Relaxed structures from a DFT study of these cases:
- TaCl5 adsorbed on a full inhibitor layer of butanethiol (bound by BuSH → C4H9S* + ½ H2; 6.1 per nm²) on bare Cu(111)
- the reaction [C4H9S]* + TaCl5 → Cl* + [C4H9S]TaCl4 at a full inhibitor layer of butanethiol (bound by BuSH → C4H9S* + ½ H2; 6.1 per nm²) on bare Cu(111)
- TaCl5 adsorbed on a full inhibitor layer of butanethiol (bound by BuSH → C4H9S* + ½ H2; 6.1 per nm²), less one molecule per cell, on bare Cu(111)
- the reaction TaCl5 → TaCl4* + Cl* at a full inhibitor layer of butanethiol (bound by BuSH → C4H9S* + ½ H2; 6.1 per nm²), less one molecule per cell, on bare Cu(111)
- the reaction [C4H9S]* + TaCl5 → Cl* + [C4H9S]TaCl4 at a full inhibitor layer of butanethiol (bound by BuSH → C4H9S* + ½ H2; 6.1 per nm²), less one molecule per cell, on bare Cu(111)

They can include metastable forms and reference structures, such as a clean host or a free molecule. Learned potentials proposed many of the starting structures, and made any amorphous part.

A slab (C36Cl5Cu108H81S9Ta), relaxed in r2SCAN+rVV10 with the first 54 atoms held:
240
Lattice="13.0813 0 0 -6.5407 11.3288 0 0 0 32.5" pbc="T T F"
Cu 2.907 0 6
Cu 7.267 0 6
Cu 11.628 0 6
Cu 0.727 1.259 6
Cu 5.087 1.259 6
Cu 9.448 1.259 6
Cu -1.454 2.518 6
Cu 2.907 2.518 6
Cu 7.267 2.518 6
Cu 0.727 3.776 6
Cu 5.087 3.776 6
Cu 9.448 3.776 6
Cu -1.454 5.035 6
Cu 2.907 5.035 6
Cu 7.267 5.035 6
Cu -3.634 6.294 6
Cu 0.727 6.294 6
Cu 5.087 6.294 6
Cu -1.454 7.553 6
Cu 2.907 7.553 6
Cu 7.267 7.553 6
Cu -3.634 8.811 6
Cu 0.727 8.811 6
Cu 5.087 8.811 6
Cu -5.814 10.07 6
Cu -1.453 10.07 6
Cu 2.907 10.07 6
Cu 1.454 0 8.056
Cu 5.814 0 8.056
Cu 10.174 0 8.056
Cu -0.727 1.259 8.056
Cu 3.634 1.259 8.056
Cu 7.994 1.259 8.056
Cu 1.454 2.518 8.056
Cu 5.814 2.518 8.056
Cu 10.174 2.518 8.056
Cu -0.727 3.776 8.056
Cu 3.634 3.776 8.056
Cu 7.994 3.776 8.056
Cu -2.907 5.035 8.056
Cu 1.454 5.035 8.056
Cu 5.814 5.035 8.056
Cu -0.727 6.294 8.056
Cu 3.634 6.294 8.056
Cu 7.994 6.294 8.056
Cu -2.907 7.553 8.056
Cu 1.454 7.553 8.056
Cu 5.814 7.553 8.056
Cu -5.087 8.811 8.056
Cu -0.727 8.811 8.056
Cu 3.634 8.811 8.056
Cu -2.907 10.07 8.056
Cu 1.454 10.07 8.056
Cu 5.814 10.07 8.056
Cu 2.165 1.252 10.134
Cu 6.528 1.251 10.134
Cu 10.888 1.25 10.132
Cu -0.003 2.518 10.094
Cu 4.356 2.519 10.094
Cu 8.718 2.518 10.095
Cu 2.179 3.759 10.094
Cu 6.539 3.758 10.095
Cu 10.9 3.758 10.095
Cu -0.014 5.028 10.131
Cu 4.347 5.028 10.134
Cu 8.708 5.027 10.133
Cu -2.184 6.293 10.093
Cu 2.177 6.295 10.092
Cu 6.537 6.295 10.094
Cu -0.001 7.536 10.093
Cu 4.359 7.535 10.096
Cu 8.721 7.534 10.096
Cu -2.194 8.804 10.13
Cu 2.166 8.804 10.135
Cu 6.529 8.803 10.133
Cu -4.364 10.07 10.093
Cu -0.003 10.072 10.092
Cu 4.356 10.07 10.094
Cu -2.183 11.314 10.093
Cu 2.179 11.311 10.097
Cu 6.54 11.31 10.097
Cu 5.094 1.257 12.146
Cu 9.457 1.254 12.149
Cu -1.445 2.562 12.147
Cu 2.914 2.562 12.149
Cu 0.735 3.723 12.142
Cu 5.094 3.726 12.148
Cu 9.456 3.723 12.147
Cu -1.445 5.03 12.146
Cu 2.913 5.032 12.144
Cu 7.277 5.031 12.145
Cu 0.736 6.339 12.145
Cu -1.445 7.498 12.139
Cu 2.914 7.501 12.148
Cu 7.277 7.498 12.148
Cu -3.626 8.806 12.146
Cu 0.731 8.809 12.144
Cu 5.099 8.805 12.145
Cu -1.446 10.119 12.14
Cu -3.629 11.275 12.142
Cu 0.735 11.277 12.149
Cu 5.095 11.272 12.145
Cu 0.729 1.254 12.152
Cu 7.275 2.561 12.151
Cu -3.624 6.334 12.151
Cu 5.095 6.336 12.151
Cu -5.805 10.111 12.153
Cu 2.914 10.111 12.152
S 3.572 1.248 13.905
S 7.942 1.25 13.912
S 12.271 1.251 13.914
S 1.387 5.029 13.906
S 5.773 5.03 13.912
S 10.124 5.026 13.914
S -0.8 8.812 13.898
S 3.597 8.802 13.91
S 7.945 8.803 13.915
H 3.194 4.151 15.232
H 3.185 5.922 15.232
H 1.003 7.925 15.221
H 0.999 9.696 15.228
H 0.976 0.367 15.264
H 5.344 0.368 15.273
H 9.706 0.362 15.287
H 0.977 2.138 15.258
H 5.353 2.139 15.254
H 9.705 2.133 15.288
H -1.173 4.139 15.262
H 7.56 4.151 15.263
C 2.558 5.033 15.341
H -1.164 5.909 15.251
H 7.556 5.922 15.257
H -3.352 7.937 15.276
H 5.375 7.925 15.275
C 0.369 8.809 15.331
H -3.362 9.707 15.262
H 5.366 9.696 15.272
C 9.071 1.247 15.381
C 0.344 1.253 15.363
C 4.715 1.257 15.361
C -1.801 5.027 15.362
C 6.925 5.036 15.363
C -3.99 8.819 15.371
C 4.737 8.808 15.372
C 3.912 1.278 16.647
H 3.253 2.155 16.649
C 1.778 5.03 16.641
C -0.415 8.802 16.628
H 3.249 0.405 16.679
H 7.602 0.372 16.681
H 11.971 0.384 16.682
C 8.263 1.247 16.665
C -0.45 1.259 16.656
H -1.11 2.134 16.675
H 7.604 2.123 16.682
H 1.124 4.15 16.672
H 5.473 4.165 16.681
H 9.833 4.169 16.697
C -2.584 5.041 16.66
C 6.134 5.039 16.656
H -3.24 5.919 16.683
H 1.111 5.9 16.668
H 5.474 5.915 16.678
H -1.074 7.926 16.651
H 3.278 7.928 16.676
H 7.651 7.943 16.701
C -4.781 8.826 16.665
C 3.934 8.806 16.658
H -5.451 9.693 16.68
H -1.075 9.677 16.663
H 3.27 9.679 16.674
H 5.467 2.164 17.841
H 3.353 4.172 17.831
H -1.008 5.913 17.839
H 3.334 5.919 17.833
H 1.163 7.929 17.807
H 1.139 9.677 17.836
H 1.105 0.39 17.866
H 5.445 0.418 17.894
H 9.812 0.375 17.881
C 9.146 1.245 17.911
C 0.444 1.264 17.892
C 4.794 1.301 17.892
H 1.106 2.136 17.858
H 9.804 2.121 17.888
H -1.023 4.167 17.859
H 7.688 4.165 17.863
C -1.677 5.046 17.888
C 2.682 5.038 17.869
C 7.028 5.04 17.893
H 7.691 5.912 17.861
H 5.481 7.94 17.882
H -3.208 7.988 17.874
C 0.491 8.794 17.854
C 4.817 8.812 17.903
C -3.882 8.852 17.898
H -3.233 9.735 17.854
H 5.477 9.687 17.874
C 8.343 1.235 19.205
C -0.35 1.271 19.192
C 3.99 1.351 19.183
H 3.332 2.225 19.204
C 1.899 5.031 19.174
C 6.235 5.042 19.193
C -2.452 5.068 19.198
H -0.909 7.858 19.233
C -0.297 8.759 19.153
C 4.011 8.818 19.197
C -4.667 8.856 19.203
H 7.705 0.35 19.274
H 12.085 0.391 19.265
H 3.36 0.463 19.294
H 7.694 2.112 19.273
H -0.991 2.154 19.258
H 1.264 4.144 19.25
H 5.592 4.16 19.266
H 9.98 4.192 19.288
H 1.248 5.905 19.251
H 5.59 5.923 19.261
H -3.089 5.955 19.266
H 3.369 7.936 19.272
H 7.793 7.96 19.292
H -0.958 9.624 19.251
H -5.333 9.722 19.259
H 3.364 9.697 19.257
H 2.563 5.041 20.04
H 0.399 8.767 20
H 8.996 1.234 20.08
H 0.31 1.272 20.062
H 4.643 1.401 20.055
H 6.896 5.045 20.062
H -1.781 5.08 20.059
H 4.661 8.828 20.074
H -4.001 8.888 20.068
Cl -2.05 7.709 22.1
Cl -1.18 10.78 22.132
Cl 1.013 6.822 22.223
Cl 1.889 9.895 22.174
Ta -0.094 8.807 22.707
Cl -0.149 8.829 24.94

A slab (C36Cl5Cu108H81S9Ta), relaxed in r2SCAN+rVV10 with the first 54 atoms held:
240
Lattice="13.0813 0 0 -6.5407 11.3288 0 0 0 32.5" pbc="T T F"
Cu 2.907 0 6
Cu 7.267 0 6
Cu 11.628 0 6
Cu 0.727 1.259 6
Cu 5.087 1.259 6
Cu 9.448 1.259 6
Cu -1.454 2.518 6
Cu 2.907 2.518 6
Cu 7.267 2.518 6
Cu 0.727 3.776 6
Cu 5.087 3.776 6
Cu 9.448 3.776 6
Cu -1.454 5.035 6
Cu 2.907 5.035 6
Cu 7.267 5.035 6
Cu -3.634 6.294 6
Cu 0.727 6.294 6
Cu 5.087 6.294 6
Cu -1.454 7.553 6
Cu 2.907 7.553 6
Cu 7.267 7.553 6
Cu -3.634 8.811 6
Cu 0.727 8.811 6
Cu 5.087 8.811 6
Cu -5.814 10.07 6
Cu -1.453 10.07 6
Cu 2.907 10.07 6
Cu 1.454 0 8.056
Cu 5.814 0 8.056
Cu 10.174 0 8.056
Cu -0.727 1.259 8.056
Cu 3.634 1.259 8.056
Cu 7.994 1.259 8.056
Cu 1.454 2.518 8.056
Cu 5.814 2.518 8.056
Cu 10.174 2.518 8.056
Cu -0.727 3.776 8.056
Cu 3.634 3.776 8.056
Cu 7.994 3.776 8.056
Cu -2.907 5.035 8.056
Cu 1.454 5.035 8.056
Cu 5.814 5.035 8.056
Cu -0.727 6.294 8.056
Cu 3.634 6.294 8.056
Cu 7.994 6.294 8.056
Cu -2.907 7.553 8.056
Cu 1.454 7.553 8.056
Cu 5.814 7.553 8.056
Cu -5.087 8.811 8.056
Cu -0.727 8.811 8.056
Cu 3.634 8.811 8.056
Cu -2.907 10.07 8.056
Cu 1.454 10.07 8.056
Cu 5.814 10.07 8.056
Cu 2.168 1.25 10.131
Cu 6.529 1.251 10.13
Cu 10.889 1.25 10.131
Cu -0.001 2.517 10.091
Cu 4.359 2.518 10.09
Cu 8.72 2.517 10.091
Cu 2.181 3.758 10.092
Cu 6.541 3.758 10.093
Cu 10.902 3.758 10.092
Cu -0.012 5.026 10.131
Cu 4.348 5.027 10.131
Cu 8.709 5.027 10.131
Cu -2.182 6.293 10.091
Cu 2.179 6.293 10.09
Cu 6.539 6.293 10.091
Cu 0.001 7.534 10.091
Cu 4.361 7.534 10.092
Cu 8.722 7.534 10.092
Cu -2.192 8.803 10.129
Cu 2.169 8.803 10.13
Cu 6.529 8.803 10.13
Cu -4.362 10.07 10.092
Cu -0.001 10.071 10.09
Cu 4.359 10.07 10.092
Cu -2.18 11.311 10.092
Cu 2.181 11.31 10.093
Cu 6.541 11.31 10.093
Cu 0.735 1.253 12.144
Cu 5.097 1.255 12.142
Cu 9.456 1.254 12.143
Cu -1.443 2.56 12.144
Cu 2.917 2.56 12.143
Cu 7.279 2.561 12.143
Cu 0.737 3.722 12.14
Cu 5.097 3.723 12.141
Cu 9.458 3.722 12.14
Cu -1.445 5.029 12.144
Cu 2.915 5.03 12.144
Cu 7.275 5.03 12.144
Cu -3.623 6.337 12.145
Cu 0.738 6.336 12.144
Cu 5.097 6.337 12.146
Cu -1.441 7.498 12.138
Cu 2.916 7.5 12.138
Cu 7.278 7.499 12.138
Cu -3.622 8.807 12.142
Cu 0.733 8.807 12.14
Cu 5.097 8.806 12.142
Cu -5.803 10.112 12.147
Cu -1.441 10.115 12.141
Cu 2.917 10.111 12.146
Cu -3.624 11.276 12.141
Cu 0.738 11.276 12.14
Cu 5.097 11.275 12.142
S 3.58 1.255 13.903
S 7.934 1.255 13.905
S 12.294 1.256 13.907
S 1.39 5.032 13.905
S 5.753 5.031 13.906
S 10.111 5.031 13.905
S -0.803 8.809 13.901
S 3.583 8.809 13.904
S 7.946 8.808 13.904
H 1.011 2.147 15.238
H 5.384 2.128 15.237
H 9.723 2.153 15.243
H -1.19 5.94 15.243
H 7.532 5.937 15.249
H 3.161 5.953 15.247
H 1.017 7.963 15.229
H 0.977 9.734 15.229
H 5.336 9.76 15.249
H 0.992 0.376 15.267
H 5.339 0.357 15.277
H 9.719 0.382 15.262
H -1.185 4.169 15.269
H 3.185 4.182 15.265
H 7.539 4.165 15.267
H -3.331 7.992 15.273
H 5.392 7.989 15.265
C 0.366 8.834 15.337
H -3.393 9.763 15.259
C 0.369 1.269 15.356
C 4.729 1.261 15.357
C 9.088 1.27 15.355
C 6.903 5.05 15.36
C -1.82 5.054 15.358
C 2.54 5.06 15.358
C -3.995 8.856 15.365
C 4.732 8.855 15.358
C 3.934 1.311 16.647
C -0.41 8.812 16.639
C 3.937 8.84 16.649
H 7.629 0.417 16.681
H 11.981 0.441 16.685
H 3.238 0.465 16.681
C -0.417 1.298 16.653
C 8.3 1.284 16.65
H -1.053 2.191 16.676
H 3.311 2.214 16.656
H 7.651 2.168 16.674
H 1.099 4.179 16.683
H 5.449 4.185 16.683
H 9.804 4.201 16.685
C -2.611 5.071 16.652
C 1.747 5.062 16.651
C 6.11 5.059 16.653
H 1.076 5.93 16.666
H 5.453 5.937 16.673
H -3.264 5.952 16.67
H -1.054 7.925 16.666
H 3.307 7.943 16.678
H 7.664 7.935 16.681
C -4.795 8.837 16.652
H -5.492 9.684 16.661
H -1.085 9.676 16.681
H 3.247 9.693 16.664
H 1.122 0.384 17.849
H 9.859 0.401 17.843
H 1.175 2.13 17.841
H 5.526 2.131 17.845
H -1.04 5.941 17.839
H 7.673 5.934 17.849
H 3.295 5.965 17.844
H 1.196 7.967 17.795
H 1.133 9.713 17.841
H 5.44 0.386 17.878
C 0.487 1.278 17.882
C 4.822 1.292 17.889
C 9.201 1.277 17.883
H 9.865 2.149 17.854
H -1.058 4.195 17.858
H 3.315 4.219 17.861
H 7.665 4.186 17.861
C -1.71 5.075 17.884
C 2.643 5.085 17.886
C 7.008 5.064 17.888
H -3.212 8.045 17.881
H 5.521 8.03 17.862
C 0.505 8.815 17.86
C -3.913 8.888 17.897
C 4.828 8.879 17.887
H -3.291 9.791 17.864
H 5.458 9.776 17.851
H 7.763 0.389 19.246
C -0.29 1.305 19.192
C 8.412 1.266 19.185
C 4.021 1.353 19.182
H 3.417 2.264 19.23
C -2.493 5.099 19.19
C 1.855 5.088 19.188
C 6.219 5.077 19.19
H -0.882 7.845 19.218
C -0.266 8.747 19.169
C -4.721 8.866 19.187
C 4.036 8.858 19.188
H -5.409 9.715 19.237
H 12.12 0.446 19.271
H 3.337 0.504 19.265
H 7.772 2.15 19.269
H -0.904 2.208 19.268
H 1.22 4.2 19.267
H 5.576 4.195 19.272
H 9.94 4.222 19.278
H -3.13 5.986 19.254
H 1.202 5.964 19.255
H 5.576 5.959 19.252
H 3.429 7.952 19.267
H 7.76 7.953 19.259
H -0.937 9.605 19.279
H 3.356 9.713 19.251
H 0.408 8.736 20.029
H 9.074 1.25 20.054
H 0.382 1.284 20.052
H 4.671 1.335 20.058
H -1.825 5.109 20.054
H 2.518 5.101 20.056
H 6.883 5.087 20.057
H -4.075 8.912 20.065
H 4.697 8.893 20.056
Cl -2.223 7.774 21.999
Cl -0.127 11.276 21.975
Cl -3.321 10.811 22.298
Ta -1.399 9.666 22.996
Cl 0.557 8.499 23.494
Cl -1.896 9.978 25.178

A slab (C36Cl5Cu108H81S9Ta), relaxed in r2SCAN+rVV10 with the first 54 atoms held:
240
Lattice="13.0813 0 0 -6.5407 11.3288 0 0 0 32.5" pbc="T T F"
Cu 2.907 0 6
Cu 7.267 0 6
Cu 11.628 0 6
Cu 0.727 1.259 6
Cu 5.087 1.259 6
Cu 9.448 1.259 6
Cu -1.454 2.518 6
Cu 2.907 2.518 6
Cu 7.267 2.518 6
Cu 0.727 3.776 6
Cu 5.087 3.776 6
Cu 9.448 3.776 6
Cu -1.454 5.035 6
Cu 2.907 5.035 6
Cu 7.267 5.035 6
Cu -3.634 6.294 6
Cu 0.727 6.294 6
Cu 5.087 6.294 6
Cu -1.454 7.553 6
Cu 2.907 7.553 6
Cu 7.267 7.553 6
Cu -3.634 8.811 6
Cu 0.727 8.811 6
Cu 5.087 8.811 6
Cu -5.814 10.07 6
Cu -1.453 10.07 6
Cu 2.907 10.07 6
Cu 1.454 0 8.056
Cu 5.814 0 8.056
Cu 10.174 0 8.056
Cu -0.727 1.259 8.056
Cu 3.634 1.259 8.056
Cu 7.994 1.259 8.056
Cu 1.454 2.518 8.056
Cu 5.814 2.518 8.056
Cu 10.174 2.518 8.056
Cu -0.727 3.776 8.056
Cu 3.634 3.776 8.056
Cu 7.994 3.776 8.056
Cu -2.907 5.035 8.056
Cu 1.454 5.035 8.056
Cu 5.814 5.035 8.056
Cu -0.727 6.294 8.056
Cu 3.634 6.294 8.056
Cu 7.994 6.294 8.056
Cu -2.907 7.553 8.056
Cu 1.454 7.553 8.056
Cu 5.814 7.553 8.056
Cu -5.087 8.811 8.056
Cu -0.727 8.811 8.056
Cu 3.634 8.811 8.056
Cu -2.907 10.07 8.056
Cu 1.454 10.07 8.056
Cu 5.814 10.07 8.056
Cu 2.164 1.236 10.121
Cu 6.542 1.251 10.12
Cu 10.889 1.253 10.138
Cu -0.003 2.489 10.139
Cu 4.343 2.507 10.072
Cu 8.716 2.514 10.083
Cu 2.174 3.748 10.092
Cu 6.537 3.767 10.107
Cu 10.908 3.753 10.114
Cu 0.001 5.016 10.109
Cu 4.346 5.025 10.104
Cu 8.714 5.034 10.136
Cu -2.177 6.291 10.126
Cu 2.179 6.288 10.083
Cu 6.535 6.287 10.106
Cu 0 7.536 10.088
Cu 4.368 7.526 10.106
Cu 8.71 7.524 10.087
Cu -2.183 8.797 10.11
Cu 2.184 8.808 10.125
Cu 6.524 8.806 10.125
Cu -4.357 10.047 10.119
Cu 0.003 10.073 10.087
Cu 4.357 10.074 10.103
Cu -2.189 11.312 10.082
Cu 2.184 11.311 10.109
Cu 6.534 11.296 10.094
Cu 5.119 1.256 12.095
Cu 2.877 2.511 12.144
Cu 7.28 2.57 12.14
Cu 5.029 3.694 12.091
Cu 9.469 3.788 12.137
Cu -1.44 5.013 12.149
Cu 2.915 5.001 12.112
Cu 0.727 6.32 12.116
Cu 2.908 7.468 12.119
Cu 7.199 7.567 12.129
Cu -3.605 8.759 12.143
Cu 0.759 8.797 12.118
Cu -1.463 10.115 12.106
Cu 0.722 11.262 12.149
Cu 11.593 0.04 12.154
Cu 0.72 1.21 12.176
Cu 9.456 1.295 12.159
Cu 11.603 2.541 12.223
Cu 0.704 3.672 12.16
Cu 7.333 5.048 12.173
Cu -3.577 6.258 12.187
Cu 5.082 6.282 12.174
Cu -1.424 7.494 12.167
Cu 5.068 8.818 12.154
Cu -5.774 10.018 12.174
Cu 2.918 10.118 12.177
Cu -3.625 11.241 12.166
S 5.807 4.908 13.84
S 1.458 4.981 13.828
S 8.011 1.115 13.89
S 3.741 1.232 13.873
S 8.597 7.575 13.884
S 3.57 8.731 13.902
S -0.694 8.888 13.856
S 6.586 11.228 13.932
Cl -1.392 2.805 14.802
Cl -1.64 5.946 14.953
H 5.588 0.379 15.139
Cl 8.862 4.138 15.16
H -4.489 9.544 15.249
H 2.801 10.92 15.167
H 1.925 0.279 15.339
C 4.895 1.2 15.328
H 5.453 2.138 15.285
H 2.961 3.797 15.253
C 2.473 4.772 15.349
H 3.237 5.55 15.309
H 0.847 7.779 15.305
H 5.548 8.437 15.269
H -2.946 8.668 15.34
H 1.125 9.53 15.271
C 9.018 0.615 15.362
H 9.895 1.261 15.363
H 0.805 1.644 15.412
C -4.032 8.563 15.381
C 0.362 8.757 15.37
C 4.593 8.943 15.432
C 0.88 0.556 15.452
C 5.948 5.64 15.525
H 6.931 6.111 15.534
H 4.795 10.013 15.483
H 5.183 6.414 15.575
H 0.815 4.128 16.54
Ta -2.294 4.288 16.515
H 3.659 0.04 16.631
H 7.383 0.041 16.618
C 8.222 0.741 16.642
C 4.131 1.028 16.626
H 6.577 3.887 16.592
H 4.831 4.127 16.572
C 1.609 4.878 16.589
H 1.114 5.853 16.614
H 8.914 6.827 16.643
H 3.642 7.387 16.598
H -1.229 8.123 16.64
C -0.466 8.902 16.631
H -0.988 9.866 16.623
H 7.797 1.747 16.712
H 3.318 1.761 16.674
C 5.791 4.644 16.655
C -4.495 7.872 16.651
H 7.492 7.854 16.679
C 3.854 8.461 16.665
H 2.878 8.95 16.707
H 6.831 10.231 16.689
C -6.271 11.325 16.719
H 12.299 0.296 16.782
H 5.79 0.4 17.839
H 9.937 1.174 17.849
H 5.558 2.125 17.799
H 2.861 3.663 17.833
H 3.288 5.357 17.824
H 1.188 9.532 17.848
H 2.98 10.806 17.805
H 2.041 0.124 17.923
C 9.093 0.482 17.869
C 5.022 1.175 17.856
H 1.083 1.571 17.946
Cl -1.108 2.792 17.874
C 2.435 4.673 17.853
H 0.891 7.808 17.888
H 5.608 8.271 17.903
C -3.968 8.552 17.91
H -2.878 8.585 17.869
C 0.392 8.784 17.888
C 4.631 8.763 17.945
H -4.308 9.589 17.93
C 1.014 0.481 17.962
C 5.88 5.373 17.995
Cl -1.488 5.928 18.013
H 5.161 6.195 17.999
H 4.841 9.833 17.99
S 9.016 4.005 18.118
H 6.871 5.826 18.078
C 8.343 0.638 19.185
C 4.263 1.091 19.174
H 7.892 1.631 19.249
H 3.472 1.843 19.232
H 6.363 3.672 19.236
H 4.639 4.029 19.168
H 0.817 4.209 19.228
C 5.631 4.479 19.2
C 1.673 4.881 19.154
H 1.291 5.902 19.227
H 9.028 6.808 19.183
H 3.628 7.281 19.189
C -4.403 7.843 19.186
C 3.887 8.343 19.206
C -0.389 8.957 19.185
H -0.915 9.915 19.205
C 0.37 0.017 19.26
H 3.795 0.112 19.304
H 12.419 0.368 19.336
H 7.589 7.827 19.282
H -1.132 8.17 19.313
H 2.955 8.903 19.315
H 6.898 10.255 19.325
H 1.003 11.233 19.29
C 9.718 3.886 19.802
H 10.135 2.881 19.908
H -2.537 4.595 19.872
H 9.017 0.517 20.038
H 4.938 1.251 20.018
H 2.324 4.705 20.014
H 0.279 8.928 20.049
H 0.916 0.397 20.127
H 5.714 5.045 20.131
H -3.998 8.339 20.071
H 4.491 8.525 20.098
H 8.2 5.124 20.697
H 7.895 3.404 20.854
C 8.686 4.16 20.882
C 9.322 4.17 22.269
H 10.102 4.939 22.299
H 9.827 3.214 22.443
H 7.801 5.385 23.222
H 7.531 3.65 23.374
C 8.301 4.424 23.369
H 8.767 4.438 24.355

A slab (C32Cl5Cu108H72S8Ta), relaxed in r2SCAN+rVV10 with the first 54 atoms held:
226
Lattice="13.0813 0 0 -6.5407 11.3288 0 0 0 30" pbc="T T F"
Cu 2.907 0 6
Cu 7.267 0 6
Cu 11.628 0 6
Cu 0.727 1.259 6
Cu 5.087 1.259 6
Cu 9.448 1.259 6
Cu -1.454 2.518 6
Cu 2.907 2.518 6
Cu 7.267 2.518 6
Cu 0.727 3.776 6
Cu 5.087 3.776 6
Cu 9.448 3.776 6
Cu -1.454 5.035 6
Cu 2.907 5.035 6
Cu 7.267 5.035 6
Cu -3.634 6.294 6
Cu 0.727 6.294 6
Cu 5.087 6.294 6
Cu -1.454 7.553 6
Cu 2.907 7.553 6
Cu 7.267 7.553 6
Cu -3.634 8.811 6
Cu 0.727 8.811 6
Cu 5.087 8.811 6
Cu -5.814 10.07 6
Cu -1.453 10.07 6
Cu 2.907 10.07 6
Cu 1.454 0 8.056
Cu 5.814 0 8.056
Cu 10.174 0 8.056
Cu -0.727 1.259 8.056
Cu 3.634 1.259 8.056
Cu 7.994 1.259 8.056
Cu 1.454 2.518 8.056
Cu 5.814 2.518 8.056
Cu 10.174 2.518 8.056
Cu -0.727 3.776 8.056
Cu 3.634 3.776 8.056
Cu 7.994 3.776 8.056
Cu -2.907 5.035 8.056
Cu 1.454 5.035 8.056
Cu 5.814 5.035 8.056
Cu -0.727 6.294 8.056
Cu 3.634 6.294 8.056
Cu 7.994 6.294 8.056
Cu -2.907 7.553 8.056
Cu 1.454 7.553 8.056
Cu 5.814 7.553 8.056
Cu -5.087 8.811 8.056
Cu -0.727 8.811 8.056
Cu 3.634 8.811 8.056
Cu -2.907 10.07 8.056
Cu 1.454 10.07 8.056
Cu 5.814 10.07 8.056
Cu 2.172 1.249 10.139
Cu 6.53 1.246 10.134
Cu 10.886 1.247 10.142
Cu -0.008 2.504 10.076
Cu 4.359 2.525 10.116
Cu 8.718 2.522 10.104
Cu 2.187 3.749 10.093
Cu 6.524 3.746 10.106
Cu 10.895 3.746 10.096
Cu -0.033 5.026 10.08
Cu 4.357 5.026 10.101
Cu 8.723 5.026 10.105
Cu -2.19 6.304 10.094
Cu 2.185 6.302 10.092
Cu 6.522 6.305 10.107
Cu -0.009 7.547 10.077
Cu 4.36 7.525 10.116
Cu 8.72 7.528 10.108
Cu -2.194 8.806 10.141
Cu 2.172 8.803 10.137
Cu 6.531 8.807 10.132
Cu -4.359 10.065 10.093
Cu 0.002 10.064 10.103
Cu 4.364 10.067 10.096
Cu -2.176 11.316 10.096
Cu 2.182 11.316 10.097
Cu 6.543 11.316 10.102
Cu 5.093 1.282 12.149
Cu 0.726 3.803 12.083
Cu -1.444 5.028 12.106
Cu 2.864 5.029 12.099
Cu 7.284 5.028 12.064
Cu 0.726 6.252 12.083
Cu 5.092 8.775 12.144
Cu -5.807 10.123 12.137
Cu 2.913 10.119 12.135
Cu -3.627 11.266 12.133
Cu 0.734 11.262 12.141
Cu 0.731 1.29 12.159
Cu 9.455 1.268 12.157
Cu -1.432 2.566 12.153
Cu 2.876 2.604 12.187
Cu 7.27 2.584 12.159
Cu 5.088 3.783 12.206
Cu 9.473 3.753 12.177
Cu -3.611 6.303 12.186
Cu 5.089 6.273 12.21
Cu -1.435 7.488 12.151
Cu 2.877 7.452 12.185
Cu 7.269 7.472 12.16
Cu -3.628 8.791 12.157
Cu 0.732 8.767 12.156
Cu -1.445 10.119 12.153
Cu 5.094 11.263 12.154
S 3.558 1.247 13.876
S 12.288 1.242 13.915
S 7.912 1.262 13.894
S -0.788 8.801 13.911
S 3.558 8.805 13.873
S 7.91 8.793 13.891
S 10.088 5.026 14.011
S 5.007 5.026 14.115
H 7.189 4.119 14.637
H 7.208 5.89 14.624
H -0.813 4.189 14.667
H -0.875 5.963 14.73
C -1.411 5.047 14.991
C 6.647 5.013 14.962
H 5.403 9.487 15.25
H 1.018 0.42 15.27
H 5.396 0.561 15.263
H 9.755 0.586 15.285
H 0.903 2.183 15.34
H 5.135 2.319 15.32
H 9.524 2.344 15.301
H -3.57 7.678 15.289
H 5.159 7.726 15.283
H 0.91 7.818 15.313
H -3.313 9.433 15.276
H 1.024 9.583 15.285
C 0.326 1.256 15.394
C 4.642 1.344 15.373
C 9.012 1.381 15.381
C -4.068 8.649 15.372
C 0.333 8.743 15.388
C 4.658 8.695 15.356
C -1.701 4.973 16.476
C 6.52 5.027 16.474
H 3.275 0.223 16.583
C 3.816 1.177 16.632
C -4.876 8.781 16.648
C 3.85 8.834 16.631
H 3.307 9.788 16.614
H 12.024 0.216 16.66
H 7.678 0.291 16.66
C -0.483 1.15 16.673
C 8.197 1.257 16.654
H 3.054 1.963 16.677
H 7.414 2.024 16.67
H 11.863 1.961 16.715
H -2.317 4.091 16.684
H 8.478 4.198 16.729
H 8.442 5.936 16.716
H -1.2 7.992 16.693
H 3.093 8.045 16.677
H 7.412 8.025 16.665
C -0.483 8.821 16.663
H -1.081 9.741 16.65
H -5.382 9.754 16.656
H 5.964 4.148 16.82
H -2.296 5.84 16.785
H 5.941 5.901 16.795
H 0.18 4.052 16.952
C 7.911 5.058 17.098
H 0.186 5.792 17.13
C -0.423 4.897 17.303
H 1.189 0.434 17.824
H 5.483 0.49 17.81
H 9.884 0.657 17.848
H -3.182 9.364 17.837
H 5.546 9.5 17.778
C 0.402 1.19 17.917
C 4.662 1.211 17.901
C 9.062 1.378 17.906
H 9.531 2.37 17.927
H -3.543 7.655 17.91
H 5.206 7.791 17.939
C -4.008 8.648 17.896
C 0.385 8.798 17.919
C 4.729 8.777 17.877
H 1.136 9.593 17.852
H 0.921 2.154 17.961
H 5.132 2.196 18.004
H 0.947 7.858 17.963
Cl 3.359 5.02 18.505
C 7.907 5.065 18.616
C -0.728 4.745 18.785
H -1.401 3.9 18.954
H 7.469 4.148 19.013
H 8.919 5.154 19.018
H 7.316 5.897 19.01
C 3.843 0.904 19.147
H 3.474 10.037 19.117
H -3.185 11.258 19.064
H 7.838 0.154 19.217
C -0.373 0.964 19.207
C 8.27 1.157 19.188
H -1.218 5.638 19.181
C -4.791 8.869 19.183
C -0.432 8.967 19.192
C 3.945 9.051 19.152
H -5.229 9.87 19.212
H -0.99 9.907 19.18
H 5.7 11.306 19.219
H 3.061 1.652 19.297
H 11.916 1.705 19.328
H 7.447 1.869 19.274
H -1.156 8.155 19.304
H 7.472 8.152 19.276
H 3.153 8.314 19.294
H 0.174 4.58 19.375
H 4.465 0.895 20.043
H 4.589 9.02 20.033
H 0.282 1.033 20.078
H 8.902 1.271 20.071
H -4.151 8.761 20.061
H 0.206 8.965 20.076
Cl 5.333 3.586 20.731
Ta 3.497 5.031 20.788
Cl 1.69 6.513 20.923
Cl 2.282 3.451 21.89
Cl 4.8 6.566 21.861
